Relaxed crystal structures

NH2S2Cl3 (P1), relaxed in r2SCAN+D4:
{"group": "P1", "cell": {"a": 6.058, "b": 5.257, "c": 6.238, "alpha": 74.91, "beta": 88.95, "gamma": 116.64}, "sites": [["N", "1a", 0, 0, 0], ["H", "1a", 0.9347, 0.1585, 0.9539], ["H", "1a", 0.9355, 0.8427, 0.9106], ["S", "1a", 0.9076, 0.7859, 0.2989], ["S", "1a", 0.5504, 0.6617, 0.3451], ["Cl", "1a", 0.3337, 0.1928, 0.9289], ["Cl", "1a", 0.8356, 0.4767, 0.8113], ["Cl", "1a", 0.5076, -0.0433, 0.4833]]}

(NHS4Cl2)(Cl2) (P1), relaxed in r2SCAN+D4:
{"group": "P1", "cell": {"a": 6.444, "b": 8.415, "c": 5.79, "alpha": 83.97, "beta": 104.4, "gamma": 60.38}, "sites": [["N", "1a", 0, 0, 0], ["H", "1a", 0.8606, -0.0041, 0.875], ["S", "1a", 0.8997, 0.2155, 0.0611], ["S", "1a", 0.2305, 0.7864, 0.2147], ["S", "1a", 0.6635, 0.2664, 0.2481], ["S", "1a", 1.1115, 0.7312, 0.4759], ["Cl", "1a", 0.2864, 0.0103, 0.7531], ["Cl", "1a", 0.5063, 0.0346, 0.5693], ["Cl", "1a", 0.3058, 0.3778, 0.9905], ["Cl", "1a", 0.9155, 0.6, 0.3612]]}

(NH2S2Cl)2(S2Cl2)(Cl2)2 (C2), relaxed in r2SCAN+D4:
{"group": "C2", "cell": {"a": 31.346, "b": 5.034, "c": 5.866, "beta": 101.87}, "sites": [["N", "4c", 0.8645, 0, 0.206], ["H", "4c", 0.8781, 0.9001, 0.3553], ["H", "4c", 0.8795, 0.1774, 0.1949], ["S", "4c", 0.8086, 0.0226, 0.1606], ["S", "4c", 0.7935, 0.3605, 0.2901], ["S", "4c", 0.0014, 0.0284, 0.1642], ["Cl", "4c", 0.793, 0.3065, 0.6419], ["Cl", "4c", 0.8848, 0.7792, 0.9173], ["Cl", "4c", 0.9084, 0.5792, 0.6399], ["Cl", "4c", 0.9587, 0.3246, 0.2418]]}

(NH2S2Cl)2(S2Cl2)(Cl2)2 (C2), relaxed in r2SCAN+rVV10:
{"group": "C2", "cell": {"a": 31.345, "b": 5.011, "c": 5.709, "beta": 103.13}, "sites": [["N", "4c", 0.8654, 0, 0.2037], ["H", "4c", 0.8839, 0.9242, 0.3606], ["H", "4c", 0.8749, 0.1879, 0.17], ["S", "4c", 0.8098, -0.0291, 0.1845], ["S", "4c", 0.7889, 0.3087, 0.2889], ["S", "4c", 0.0012, 0.0035, 0.1689], ["Cl", "4c", 0.7933, 0.2912, 0.6596], ["Cl", "4c", 0.8849, 0.7685, 0.914], ["Cl", "4c", 0.9076, 0.5574, 0.632], ["Cl", "4c", 0.9585, 0.3046, 0.2386]]}

(NH2S2Cl)2(S2Cl2)(Cl2)2 (P1), relaxed in r2SCAN+D4:
{"group": "P1", "cell": {"a": 15.308, "b": 5.565, "c": 5.99, "alpha": 117.13, "beta": 95.49, "gamma": 96.9}, "sites": [["N", "1a", 0.729, 0.8645, 0.2061], ["N", "1a", 0.2475, 0.1409, 0.6522], ["H", "1a", 0.7587, 0.7691, 0.3002], ["H", "1a", 0.2147, 0.0315, 0.4676], ["H", "1a", 0.7537, 0.0754, 0.2885], ["H", "1a", 0.2254, 0.3207, 0.7561], ["S", "1a", 0.6107, 0.797, 0.184], ["S", "1a", 0.3624, 0.18, 0.6741], ["S", "1a", 0.5788, 0.1192, 0.4533], ["S", "1a", 0.4071, 0.5262, 0.6756], ["S", "1a", -0.0054, -0.0459, 0.3765], ["S", "1a", 0.9972, 0.0399, 0.7262], ["Cl", "1a", 0.5838, 0.0682, 0.7784], ["Cl", "1a", 0.4053, 0.4494, 0.2998], ["Cl", "1a", 0.7563, 0.7006, 0.87], ["Cl", "1a", 0.213, 0.9104, -0.1577], ["Cl", "1a", 0.7925, 0.5014, 0.437], ["Cl", "1a", 0.1781, 0.6776, 0.0511], ["Cl", "1a", 0.8974, 0.2642, -0.1345], ["Cl", "1a", 0.0717, 0.2908, 0.3656]]}

(NH2S2Cl)2(S2Cl2)(Cl2)2 (C2), relaxed in r2SCAN+D4:
{"group": "C2", "cell": {"a": 33.932, "b": 4.655, "c": 5.542, "beta": 92.85}, "sites": [["N", "4c", 0.1363, 0, 0.3843], ["H", "4c", 0.1139, 0.9537, 0.4938], ["H", "4c", 0.1443, 0.8259, 0.2871], ["S", "4c", 0.0006, 0.0736, 0.172], ["S", "4c", 0.175, 0.174, 0.5289], ["S", "4c", 0.2148, 0.8937, 0.6413], ["Cl", "4c", 0.0415, 0.7626, 0.3056], ["Cl", "4c", 0.0857, 0.5012, 0.7606], ["Cl", "4c", 0.1104, 0.2783, 0.0639], ["Cl", "4c", 0.2038, 0.7382, 0.9888]]}
